Relaxed structures from a DFT study of the gas-phase reaction MoO2Br2 + Si(NH2)(OSiH3)3 → MoO(NHSi(OSiH3)3)(OH)Br2; second reactant: a molecular model of an amino group on oxide, surface modeled: silicon oxynitride

They can include metastable forms and fragments. Learned potentials proposed many of the starting structures.

A free molecule (2 Br, 11 H, 1 Mo, 1 N, 5 O and 4 Si atoms, singlet), relaxed in ωB97X-D3(BJ):
24
pbc="F F F"
Mo -0.798 -2.217 0.313
Br -2.795 -1.581 -0.969
Br 1.667 -2.422 0.997
N -0.857 -0.789 1.571
H -1.107 -0.9 2.544
Si -0.168 0.623 0.847
O 1.177 1.143 1.538
Si 2.82 0.988 1.424
H 3.319 0.078 2.476
H 3.391 2.343 1.618
H 3.174 0.491 0.072
O -1.229 1.826 0.769
Si -2.562 2.235 -0.123
H -2.322 1.881 -1.543
H -2.744 3.699 0.012
H -3.751 1.522 0.398
O 0.074 -0.074 -0.61
Si 0.682 0.085 -2.148
H 1.09 1.503 -2.304
H 1.861 -0.797 -2.286
H -0.379 -0.267 -3.111
O -0.065 -2.867 -1.308
H 0.886 -3.024 -1.369
O -1.364 -3.478 1.193

The reactants' complex (2 Br, 11 H, 1 Mo, 1 N, 5 O and 4 Si atoms, singlet), relaxed in ωB97X-D3(BJ):
24
pbc="F F F"
Mo 1.773 -1.217 -1.436
Br 0.23 -3.073 -0.772
Br 2.812 1.032 -1.081
O 3.156 -2.104 -1.642
O 1.145 -0.938 -2.958
N 1.62 -0.947 0.898
H 2.433 -0.444 1.239
H 1.55 -1.856 1.342
Si 0.13 -0.015 0.906
O 0.378 1.437 1.536
Si 0.595 3.004 1.05
H -0.254 3.85 1.923
H 2.016 3.381 1.208
H 0.162 3.147 -0.361
O -0.176 0.064 -0.697
Si -1.251 0.653 -1.83
H -1.827 -0.488 -2.566
H -2.305 1.368 -1.066
H -0.529 1.586 -2.716
O -1.022 -0.8 1.695
Si -2.362 -1.722 1.389
H -2.774 -1.538 -0.023
H -2.064 -3.142 1.673
H -3.435 -1.239 2.291
